Relaxed structures from a DFT study of Mg on Ir's site at the 1/2⟨110⟩ edge dislocation in Ir (Fm-3m)

They can include metastable forms and reference structures, such as a clean host or a free molecule. Learned potentials proposed many of the starting structures, and made any amorphous part.

The defect in the dipole's cell (Ir743Mg), relaxed in PBEsol with the first 502 atoms held:
744
Lattice="42.242 0 0 0.0701 26.5451 2.3458 0 0 9.383" pbc="T T T"
Ir 19.674 1.133 0.743
Ir 2.668 1.22 0.73
Ir 16.853 1.278 0.72
Ir 5.489 1.352 0.706
Ir 8.315 1.439 0.677
Ir 11.181 1.449 0.669
Ir 14.026 1.4 0.69
Ir 28.224 7.383 0.734
Ir 30.926 7.353 0.733
Ir 33.63 7.372 0.733
Ir 36.332 7.435 0.734
Ir 25.526 7.457 0.736
Ir 39.026 7.532 0.736
Ir 22.84 7.565 0.741
Ir 41.702 7.654 0.747
Ir 33.708 0.748 0.805
Ir 36.507 0.834 0.788
Ir 39.303 0.955 0.769
Ir 42.103 1.085 0.75
Ir 20.177 7.7 0.76
Ir 2.107 7.796 0.775
Ir 17.555 7.863 0.803
Ir 4.707 7.96 0.83
Ir 7.276 8.044 0.896
Ir 9.841 8.022 0.949
Ir 12.414 8.031 0.931
Ir 14.977 8.009 0.867
Ir 6.8 3.602 1.431
Ir 9.733 3.622 1.377
Ir 12.665 3.618 1.392
Ir 26.747 3.003 1.547
Ir 23.969 3.109 1.533
Ir 37.836 3.08 1.538
Ir 21.181 3.238 1.515
Ir 40.616 3.198 1.523
Ir 1.162 3.329 1.503
Ir 18.383 3.382 1.49
Ir 3.962 3.468 1.474
Ir 15.565 3.534 1.456
Ir 34.949 9.616 1.505
Ir 37.622 9.698 1.511
Ir 40.283 9.813 1.522
Ir 0.686 9.95 1.541
Ir 40.096 16.521 1.542
Ir 29.52 2.937 1.554
Ir 32.292 2.931 1.555
Ir 35.063 2.984 1.55
Ir 18.97 10.005 1.554
Ir 3.313 10.1 1.57
Ir 5.931 10.223 1.606
Ir 13.737 10.248 1.623
Ir 16.351 10.158 1.589
Ir 8.541 10.271 1.633
Ir 11.137 10.272 1.638
Ir 0.492 16.664 1.564
Ir 3.149 16.787 1.577
Ir 5.818 16.881 1.584
Ir 8.494 16.936 1.588
Ir 11.169 16.945 1.59
Ir 13.844 16.908 1.586
Ir 8.284 5.759 2.011
Ir 11.192 5.761 1.983
Ir 14.15 5.728 2.069
Ir 17.116 5.632 2.23
Ir 5.264 5.703 2.182
Ir 30.916 5.138 2.314
Ir 25.435 5.249 2.306
Ir 28.178 5.171 2.312
Ir 33.652 5.159 2.313
Ir 36.393 5.227 2.308
Ir 39.138 5.327 2.3
Ir 22.684 5.359 2.296
Ir 41.892 5.447 2.288
Ir 19.923 5.49 2.277
Ir 2.424 5.579 2.26
Ir 36.253 11.873 2.282
Ir 38.904 11.98 2.296
Ir 41.544 12.115 2.315
Ir 1.937 12.261 2.339
Ir 38.68 18.671 2.3
Ir 41.312 18.822 2.337
Ir 40.864 25.39 2.347
Ir 1.424 25.523 2.329
Ir 4.221 25.648 2.309
Ir 18.241 25.573 2.321
Ir 7.017 25.749 2.291
Ir 15.44 25.696 2.301
Ir 9.823 25.798 2.282
Ir 12.638 25.779 2.285
Ir 17.726 12.317 2.352
Ir 4.569 12.395 2.368
Ir 15.094 12.433 2.383
Ir 7.204 12.476 2.398
Ir 9.835 12.503 2.415
Ir 12.462 12.49 2.409
Ir 1.739 18.95 2.353
Ir 4.428 19.056 2.357
Ir 7.128 19.131 2.358
Ir 15.235 19.091 2.356
Ir 9.832 19.166 2.358
Ir 12.534 19.152 2.358
Ir 38.052 25.254 2.368
Ir 6.901 1.404 3.036
Ir 12.611 1.437 3.022
Ir 9.741 1.451 3.015
Ir 35.109 0.785 3.143
Ir 37.904 0.892 3.124
Ir 40.702 1.019 3.105
Ir 1.263 1.153 3.086
Ir 18.266 1.205 3.077
Ir 4.078 1.289 3.065
Ir 15.44 1.345 3.052
Ir 26.874 7.415 3.08
Ir 29.575 7.362 3.079
Ir 32.278 7.357 3.079
Ir 34.981 7.399 3.079
Ir 24.181 7.507 3.083
Ir 37.68 7.48 3.08
Ir 21.505 7.63 3.094
Ir 40.367 7.59 3.086
Ir 0.788 7.722 3.104
Ir 18.86 7.777 3.123
Ir 3.413 7.877 3.145
Ir 37.529 14.145 3.074
Ir 40.161 14.284 3.102
Ir 0.554 14.429 3.126
Ir 3.196 14.561 3.144
Ir 16.465 14.604 3.149
Ir 0.226 21.094 3.146
Ir 2.979 21.211 3.135
Ir 5.723 21.307 3.128
Ir 13.938 21.339 3.125
Ir 8.463 21.368 3.123
Ir 11.2 21.38 3.123
Ir 16.264 7.949 3.179
Ir 5.994 8.019 3.209
Ir 13.695 8.034 3.247
Ir 5.849 14.661 3.157
Ir 8.505 14.715 3.168
Ir 11.159 14.723 3.171
Ir 13.813 14.687 3.163
Ir 39.701 20.963 3.17
Ir 8.557 8.041 3.273
Ir 11.129 8.018 3.297
Ir 8.262 3.624 3.741
Ir 11.193 3.619 3.722
Ir 19.783 3.308 3.849
Ir 2.56 3.398 3.836
Ir 5.374 3.54 3.803
Ir 16.979 3.456 3.82
Ir 14.134 3.597 3.773
Ir 33.611 9.59 3.849
Ir 30.906 2.926 3.9
Ir 28.134 2.964 3.897
Ir 33.677 2.951 3.899
Ir 36.449 3.028 3.89
Ir 25.36 3.052 3.886
Ir 39.225 3.137 3.877
Ir 22.576 3.172 3.871
Ir 42.009 3.262 3.859
Ir 36.286 9.652 3.853
Ir 38.954 9.752 3.861
Ir 20.285 9.927 3.886
Ir 41.608 9.879 3.876
Ir 2.001 10.024 3.9
Ir 17.659 10.085 3.916
Ir 4.623 10.17 3.934
Ir 38.783 16.446 3.872
Ir 41.413 16.594 3.9
Ir 1.818 16.728 3.917
Ir 4.482 16.838 3.927
Ir 7.156 16.914 3.933
Ir 9.832 16.946 3.935
Ir 12.507 16.933 3.934
Ir 15.18 16.873 3.929
Ir 40.962 23.214 3.93
Ir 1.507 23.342 3.911
Ir 4.286 23.459 3.897
Ir 7.058 23.548 3.886
Ir 15.374 23.501 3.892
Ir 9.83 23.593 3.882
Ir 12.601 23.575 3.884
Ir 15.043 10.213 3.953
Ir 7.238 10.257 3.968
Ir 9.84 10.274 3.984
Ir 12.435 10.265 3.979
Ir 38.165 23.075 3.957
Ir 9.744 5.763 4.33
Ir 6.777 5.737 4.43
Ir 12.648 5.752 4.35
Ir 15.676 5.691 4.517
Ir 24.061 5.301 4.647
Ir 37.765 5.274 4.65
Ir 21.305 5.423 4.634
Ir 40.514 5.385 4.641
Ir 1.031 5.513 4.623
Ir 3.833 5.646 4.58
Ir 18.526 5.561 4.604
Ir 37.58 11.921 4.634
Ir 5.619 25.703 4.646
Ir 14.04 25.745 4.637
Ir 8.418 25.781 4.63
Ir 11.232 25.798 4.628
Ir 29.547 5.148 4.66
Ir 32.284 5.142 4.66
Ir 26.807 5.205 4.655
Ir 35.022 5.188 4.657
Ir 40.225 12.045 4.651
Ir 0.62 12.187 4.672
Ir 3.253 12.332 4.699
Ir 5.886 12.443 4.729
Ir 16.41 12.382 4.713
Ir 13.778 12.468 4.744
Ir 39.99 18.75 4.668
Ir 0.401 18.888 4.692
Ir 3.081 19.006 4.701
Ir 5.777 19.098 4.703
Ir 13.885 19.127 4.703
Ir 8.48 19.154 4.704
Ir 11.183 19.165 4.704
Ir 36.641 25.188 4.726
Ir 39.46 25.323 4.703
Ir 42.266 25.457 4.684
Ir 2.823 25.587 4.665
Ir 16.84 25.638 4.656
Ir 8.52 12.495 4.755
Ir 11.148 12.501 4.761
Ir 19.675 1.132 5.434
Ir 42.103 1.085 5.442
Ir 2.668 1.22 5.422
Ir 16.853 1.279 5.411
Ir 5.489 1.353 5.398
Ir 8.315 1.439 5.369
Ir 11.181 1.449 5.36
Ir 14.027 1.4 5.381
Ir 28.224 7.383 5.425
Ir 30.926 7.353 5.424
Ir 33.63 7.372 5.425
Ir 36.332 7.435 5.425
Ir 25.526 7.457 5.427
Ir 39.026 7.532 5.428
Ir 22.84 7.565 5.433
Ir 41.702 7.653 5.439
Ir 38.845 14.211 5.434
Ir 33.708 0.748 5.496
Ir 36.507 0.834 5.479
Ir 39.303 0.955 5.46
Ir 20.177 7.7 5.451
Ir 2.107 7.796 5.467
Ir 17.555 7.863 5.494
Ir 4.706 7.96 5.521
Ir 41.478 14.357 5.46
Ir 1.874 14.498 5.481
Ir 4.521 14.617 5.497
Ir 7.177 14.694 5.509
Ir 9.832 14.725 5.517
Ir 12.485 14.711 5.514
Ir 15.139 14.652 5.502
Ir 38.296 20.897 5.538
Ir 41.089 21.03 5.501
Ir 1.604 21.155 5.486
Ir 4.352 21.263 5.477
Ir 7.094 21.343 5.471
Ir 15.309 21.3 5.474
Ir 9.832 21.38 5.468
Ir 12.568 21.366 5.469
Ir 7.276 8.044 5.588
Ir 9.841 8.022 5.641
Ir 12.414 8.031 5.622
Ir 14.977 8.009 5.559
Ir 15.564 3.534 6.148
Ir 6.8 3.602 6.122
Ir 9.733 3.622 6.068
Ir 12.665 3.618 6.084
Ir 29.52 2.937 6.245
Ir 32.292 2.931 6.246
Ir 26.747 3.003 6.238
Ir 35.063 2.984 6.241
Ir 23.969 3.109 6.225
Ir 37.836 3.08 6.229
Ir 21.181 3.238 6.207
Ir 40.616 3.198 6.214
Ir 1.162 3.329 6.194
Ir 18.384 3.381 6.181
Ir 3.962 3.468 6.166
Ir 34.949 9.616 6.197
Ir 37.622 9.698 6.203
Ir 40.283 9.813 6.213
Ir 0.686 9.95 6.232
Ir 18.97 10.005 6.245
Ir 40.096 16.521 6.234
Ir 2.897 23.403 6.249
Ir 16.763 23.449 6.244
Ir 5.673 23.508 6.236
Ir 13.988 23.544 6.232
Ir 8.444 23.577 6.229
Ir 11.215 23.592 6.228
Ir 3.313 10.1 6.262
Ir 5.931 10.223 6.298
Ir 13.737 10.248 6.314
Ir 16.351 10.158 6.28
Ir 8.541 10.271 6.324
Ir 11.137 10.272 6.33
Ir 0.492 16.664 6.256
Ir 3.149 16.787 6.269
Ir 5.818 16.881 6.276
Ir 8.494 16.936 6.28
Ir 11.169 16.945 6.281
Ir 13.844 16.908 6.277
Ir 39.565 23.145 6.288
Ir 0.115 23.28 6.266
Ir 8.284 5.759 6.702
Ir 11.192 5.761 6.675
Ir 14.15 5.728 6.76
Ir 17.116 5.632 6.922
Ir 5.264 5.703 6.873
Ir 30.916 5.138 7.006
Ir 25.435 5.249 6.998
Ir 28.178 5.17 7.004
Ir 33.652 5.159 7.005
Ir 36.393 5.227 7
Ir 39.138 5.327 6.992
Ir 22.684 5.359 6.987
Ir 41.892 5.447 6.98
Ir 19.923 5.49 6.968
Ir 2.424 5.579 6.952
Ir 36.253 11.873 6.973
Ir 38.904 11.98 6.988
Ir 41.544 12.115 7.006
Ir 1.936 12.261 7.031
Ir 17.726 12.317 7.043
Ir 38.68 18.671 6.992
Ir 41.312 18.822 7.029
Ir 1.739 18.95 7.044
Ir 4.428 19.056 7.048
Ir 7.128 19.131 7.049
Ir 15.235 19.091 7.048
Ir 9.832 19.166 7.05
Ir 12.534 19.152 7.049
Ir 40.864 25.39 7.039
Ir 1.424 25.523 7.02
Ir 4.221 25.648 7.001
Ir 18.241 25.573 7.013
Ir 7.017 25.749 6.983
Ir 15.441 25.696 6.992
Ir 9.823 25.798 6.973
Ir 12.638 25.779 6.977
Ir 4.569 12.395 7.059
Ir 15.094 12.433 7.075
Ir 7.204 12.476 7.089
Ir 9.835 12.503 7.106
Ir 12.462 12.49 7.101
Ir 38.052 25.254 7.06
Ir 15.44 1.345 7.743
Ir 6.901 1.405 7.728
Ir 12.611 1.437 7.714
Ir 9.741 1.451 7.706
Ir 35.109 0.785 7.834
Ir 37.904 0.892 7.816
Ir 40.702 1.019 7.797
Ir 1.264 1.153 7.778
Ir 18.266 1.205 7.769
Ir 4.078 1.289 7.756
Ir 26.874 7.415 7.772
Ir 29.575 7.362 7.77
Ir 32.278 7.357 7.77
Ir 34.981 7.399 7.771
Ir 24.181 7.507 7.775
Ir 37.68 7.48 7.772
Ir 21.505 7.63 7.786
Ir 40.367 7.59 7.777
Ir 0.788 7.722 7.796
Ir 18.86 7.777 7.815
Ir 3.413 7.877 7.837
Ir 37.529 14.145 7.766
Ir 40.161 14.284 7.794
Ir 0.554 14.429 7.817
Ir 3.196 14.561 7.835
Ir 16.465 14.604 7.841
Ir 5.849 14.661 7.849
Ir 0.226 21.094 7.838
Ir 2.979 21.211 7.827
Ir 5.723 21.307 7.819
Ir 13.938 21.339 7.817
Ir 8.463 21.368 7.815
Ir 11.2 21.38 7.814
Ir 16.264 7.949 7.87
Ir 5.994 8.019 7.9
Ir 13.695 8.034 7.938
Ir 8.505 14.715 7.86
Ir 11.159 14.723 7.863
Ir 13.813 14.687 7.855
Ir 39.701 20.963 7.862
Ir 8.558 8.041 7.964
Ir 11.129 8.018 7.988
Ir 8.262 3.625 8.433
Ir 11.194 3.619 8.413
Ir 19.783 3.308 8.541
Ir 2.56 3.398 8.527
Ir 5.374 3.54 8.494
Ir 16.979 3.456 8.511
Ir 14.134 3.597 8.465
Ir 33.611 9.59 8.54
Ir 36.286 9.652 8.545
Ir 30.906 2.926 8.592
Ir 28.134 2.964 8.589
Ir 33.677 2.951 8.591
Ir 36.449 3.028 8.582
Ir 25.359 3.052 8.578
Ir 39.225 3.137 8.568
Ir 22.576 3.172 8.562
Ir 42.009 3.262 8.551
Ir 38.954 9.752 8.553
Ir 20.285 9.927 8.577
Ir 41.608 9.879 8.567
Ir 2.001 10.024 8.591
Ir 17.659 10.085 8.608
Ir 4.623 10.17 8.625
Ir 15.043 10.213 8.644
Ir 38.783 16.446 8.564
Ir 41.413 16.594 8.592
Ir 1.818 16.728 8.609
Ir 4.482 16.838 8.619
Ir 7.156 16.914 8.624
Ir 9.832 16.946 8.627
Ir 12.507 16.933 8.625
Ir 15.18 16.873 8.62
Ir 38.165 23.075 8.649
Ir 40.962 23.214 8.622
Ir 1.507 23.342 8.603
Ir 4.286 23.459 8.588
Ir 7.058 23.548 8.577
Ir 15.374 23.501 8.583
Ir 9.83 23.593 8.574
Ir 12.601 23.575 8.575
Ir 7.238 10.257 8.659
Ir 9.84 10.274 8.675
Ir 12.435 10.265 8.671
Ir 9.744 5.764 9.022
Ir 12.648 5.752 9.041
Ir 6.776 5.737 9.122
Ir 15.676 5.691 9.209
Ir 26.807 5.205 9.347
Ir 35.022 5.188 9.348
Ir 24.061 5.301 9.339
Ir 37.765 5.274 9.342
Ir 21.305 5.423 9.326
Ir 40.515 5.385 9.332
Ir 1.031 5.513 9.315
Ir 3.833 5.646 9.271
Ir 18.526 5.561 9.295
Ir 37.58 11.921 9.326
Ir 40.225 12.045 9.342
Ir 16.84 25.638 9.348
Ir 5.619 25.703 9.337
Ir 14.04 25.745 9.329
Ir 8.418 25.781 9.322
Ir 11.232 25.798 9.319
Ir 29.547 5.148 9.351
Ir 32.284 5.142 9.352
Ir 0.62 12.187 9.363
Ir 3.253 12.332 9.39
Ir 5.886 12.443 9.421
Ir 16.41 12.382 9.404
Ir 8.52 12.495 9.446
Ir 13.777 12.468 9.436
Ir 39.99 18.75 9.36
Ir 0.401 18.888 9.384
Ir 3.081 19.006 9.393
Ir 5.777 19.098 9.395
Ir 13.885 19.127 9.395
Ir 8.48 19.154 9.395
Ir 11.183 19.165 9.395
Ir 36.641 25.188 9.417
Ir 39.46 25.323 9.395
Ir 42.266 25.457 9.375
Ir 2.823 25.587 9.356
Ir 11.148 12.501 9.452
Ir 38.845 14.211 10.126
Ir 41.478 14.357 10.152
Ir 1.874 14.498 10.172
Ir 4.521 14.617 10.188
Ir 7.177 14.694 10.201
Ir 9.832 14.725 10.209
Ir 12.485 14.711 10.206
Ir 15.139 14.652 10.194
Ir 38.296 20.897 10.23
Ir 41.089 21.03 10.192
Ir 1.604 21.155 10.178
Ir 4.352 21.263 10.168
Ir 7.094 21.343 10.162
Ir 15.309 21.3 10.166
Ir 9.832 21.38 10.16
Ir 12.568 21.366 10.161
Ir 2.897 23.403 10.941
Ir 16.763 23.449 10.936
Ir 5.673 23.508 10.928
Ir 13.988 23.544 10.924
Ir 8.444 23.577 10.92
Ir 11.215 23.592 10.92
Ir 39.565 23.145 10.979
Ir 0.115 23.28 10.957
Ir 30.901 0.725 0.812
Ir 28.088 0.764 0.804
Ir 25.284 0.859 0.787
Ir 22.486 0.989 0.765
Ir 29.637 16.273 1.44
Ir 32.242 16.255 1.445
Ir 26.925 9.633 1.505
Ir 29.598 9.582 1.501
Ir 32.273 9.577 1.501
Ir 24.257 9.725 1.514
Ir 21.603 9.852 1.529
Ir 27.042 16.293 1.476
Ir 34.851 16.273 1.47
Ir 24.437 16.407 1.505
Ir 37.47 16.373 1.507
Ir 21.809 16.564 1.544
Ir 19.17 16.709 1.567
Ir 16.513 16.827 1.579
Ir 30.94 18.518 2.116
Ir 28.363 18.494 2.16
Ir 33.524 18.476 2.168
Ir 36.091 18.517 2.236
Ir 28.289 11.822 2.268
Ir 30.941 11.798 2.262
Ir 33.596 11.813 2.269
Ir 25.634 11.893 2.282
Ir 22.988 12.014 2.299
Ir 20.354 12.162 2.322
Ir 25.791 18.523 2.275
Ir 23.226 18.709 2.309
Ir 20.59 18.865 2.345
Ir 21.053 25.432 2.343
Ir 17.923 18.993 2.353
Ir 29.537 25.089 2.423
Ir 32.401 25.074 2.421
Ir 35.232 25.132 2.395
Ir 26.695 25.153 2.398
Ir 23.876 25.279 2.363
Ir 29.63 14.032 3.02
Ir 32.258 14.023 3.02
Ir 34.892 14.055 3.041
Ir 26.687 0.805 3.142
Ir 23.887 0.921 3.121
Ir 21.083 1.059 3.099
Ir 27.001 14.062 3.051
Ir 24.369 14.173 3.076
Ir 21.739 14.325 3.107
Ir 19.107 14.478 3.131
Ir 19.436 21.139 3.146
Ir 16.684 21.255 3.133
Ir 29.492 0.737 3.155
Ir 32.309 0.729 3.155
Ir 36.881 20.833 3.23
Ir 25.034 20.857 3.239
Ir 22.21 21.001 3.174
Ir 28.038 20.787 3.396
Ir 30.96 20.762 3.449
Ir 33.863 20.767 3.408
Ir 28.261 9.601 3.849
Ir 30.935 9.575 3.846
Ir 25.738 16.331 3.841
Ir 28.35 16.27 3.805
Ir 30.948 16.254 3.789
Ir 33.547 16.255 3.801
Ir 36.162 16.313 3.834
Ir 25.59 9.673 3.855
Ir 22.929 9.786 3.866
Ir 23.119 16.477 3.875
Ir 20.492 16.638 3.904
Ir 17.843 16.772 3.92
Ir 20.948 23.255 3.929
Ir 18.156 23.39 3.907
Ir 35.337 22.935 3.995
Ir 26.577 22.957 3.998
Ir 23.747 23.107 3.962
Ir 29.507 22.913 4.053
Ir 32.415 22.901 4.057
Ir 27.094 18.501 4.541
Ir 29.668 18.505 4.471
Ir 32.244 18.499 4.476
Ir 34.807 18.481 4.544
Ir 29.616 11.803 4.609
Ir 32.268 11.799 4.61
Ir 34.924 11.837 4.62
Ir 24.31 11.947 4.636
Ir 26.961 11.86 4.617
Ir 24.514 18.614 4.621
Ir 37.381 18.587 4.616
Ir 21.669 12.084 4.656
Ir 19.04 12.241 4.682
Ir 21.91 18.789 4.675
Ir 19.261 18.932 4.694
Ir 16.58 19.047 4.701
Ir 25.284 25.21 4.728
Ir 22.46 25.358 4.701
Ir 19.646 25.503 4.678
Ir 28.109 25.106 4.758
Ir 30.967 25.078 4.772
Ir 33.82 25.091 4.756
Ir 28.317 14.043 5.38
Ir 30.945 14.025 5.362
Ir 33.574 14.033 5.374
Ir 25.682 14.114 5.41
Ir 36.211 14.092 5.403
Ir 23.052 14.246 5.436
Ir 30.903 0.726 5.503
Ir 28.088 0.765 5.496
Ir 25.288 0.859 5.478
Ir 22.487 0.988 5.456
Ir 20.424 14.405 5.467
Ir 17.787 14.545 5.487
Ir 23.62 20.927 5.548
Ir 20.819 21.072 5.503
Ir 18.06 21.2 5.485
Ir 26.565 20.812 5.684
Ir 35.398 20.793 5.661
Ir 29.507 20.771 5.774
Ir 32.392 20.757 5.793
Ir 29.651 16.254 6.146
Ir 32.245 16.252 6.14
Ir 26.925 9.634 6.196
Ir 29.599 9.582 6.192
Ir 32.272 9.579 6.193
Ir 24.256 9.725 6.205
Ir 21.604 9.855 6.221
Ir 27.046 16.3 6.173
Ir 34.854 16.274 6.161
Ir 24.43 16.399 6.208
Ir 37.471 16.372 6.199
Ir 21.811 16.564 6.24
Ir 19.17 16.709 6.259
Ir 16.513 16.827 6.271
Ir 25.171 23.018 6.326
Ir 36.758 23.005 6.318
Ir 22.35 23.179 6.288
Ir 19.552 23.325 6.263
Ir 28.04 22.931 6.375
Ir 30.961 22.911 6.407
Ir 33.891 22.898 6.374
Ir 28.384 18.497 6.815
Ir 30.948 18.512 6.805
Ir 25.821 18.528 6.91
Ir 33.526 18.479 6.854
Ir 36.092 18.519 6.928
Ir 28.287 11.82 6.96
Ir 30.938 11.805 6.955
Ir 33.595 11.813 6.96
Ir 25.636 11.889 6.974
Ir 22.99 12.021 6.993
Ir 20.354 12.161 7.014
Ir 23.242 18.709 7.001
Ir 20.594 18.864 7.028
Ir 17.925 18.993 7.045
Ir 21.053 25.431 7.035
Ir 29.534 25.09 7.114
Ir 32.401 25.075 7.111
Ir 35.231 25.131 7.086
Ir 26.696 25.153 7.089
Ir 23.875 25.279 7.058
Ir 29.634 14.024 7.714
Ir 32.26 14.023 7.712
Ir 27.001 14.077 7.737
Ir 34.893 14.056 7.732
Ir 29.493 0.737 7.847
Ir 32.31 0.731 7.848
Ir 26.687 0.806 7.834
Ir 23.888 0.92 7.813
Ir 21.083 1.059 7.791
Ir 24.364 14.161 7.765
Ir 21.738 14.326 7.799
Ir 19.107 14.478 7.822
Ir 19.44 21.139 7.838
Ir 16.685 21.254 7.825
Ir 25.081 20.837 7.948
Ir 36.883 20.834 7.922
Ir 22.212 20.998 7.867
Ir 28.11 20.812 8.081
Ir 30.935 20.758 8.149
Ir 33.872 20.769 8.093
Ir 28.261 9.602 8.54
Ir 30.935 9.574 8.537
Ir 25.59 9.674 8.547
Ir 25.739 16.317 8.531
Ir 28.342 16.27 8.493
Ir 30.944 16.258 8.482
Ir 33.547 16.253 8.491
Ir 36.161 16.316 8.526
Ir 22.928 9.785 8.557
Ir 23.126 16.484 8.567
Ir 20.492 16.637 8.594
Ir 17.844 16.774 8.612
Ir 23.76 23.098 8.648
Ir 20.951 23.254 8.621
Ir 18.157 23.39 8.599
Ir 26.598 22.944 8.698
Ir 32.408 22.898 8.747
Ir 35.34 22.935 8.685
Ir 29.533 22.934 8.756
Ir 29.645 18.507 9.166
Ir 32.235 18.496 9.17
Ir 34.794 18.481 9.234
Mg 27.087 18.58 9.217
Ir 29.614 11.803 9.302
Ir 32.268 11.8 9.302
Ir 34.924 11.838 9.312
Ir 24.31 11.946 9.33
Ir 26.961 11.86 9.312
Ir 21.669 12.085 9.348
Ir 24.535 18.607 9.332
Ir 37.378 18.588 9.308
Ir 19.039 12.24 9.374
Ir 21.916 18.79 9.364
Ir 19.277 18.933 9.386
Ir 16.584 19.047 9.392
Ir 28.109 25.112 9.448
Ir 33.819 25.09 9.447
Ir 25.287 25.211 9.415
Ir 22.462 25.356 9.39
Ir 19.647 25.503 9.369
Ir 30.973 25.084 9.466
Ir 28.317 14.047 10.069
Ir 30.943 14.025 10.054
Ir 33.573 14.035 10.066
Ir 25.685 14.118 10.098
Ir 36.21 14.092 10.095
Ir 23.055 14.248 10.128
Ir 20.425 14.404 10.158
Ir 17.787 14.545 10.178
Ir 23.623 20.926 10.233
Ir 20.821 21.073 10.196
Ir 18.059 21.199 10.175
Ir 26.535 20.838 10.399
Ir 35.391 20.792 10.353
Ir 29.476 20.762 10.473
Ir 32.41 20.758 10.476
Ir 25.156 23.034 11.015
Ir 36.756 23.004 11.01
Ir 22.348 23.18 10.979
Ir 19.552 23.325 10.955
Ir 28.048 22.932 11.068
Ir 30.958 22.901 11.102
Ir 33.891 22.901 11.065
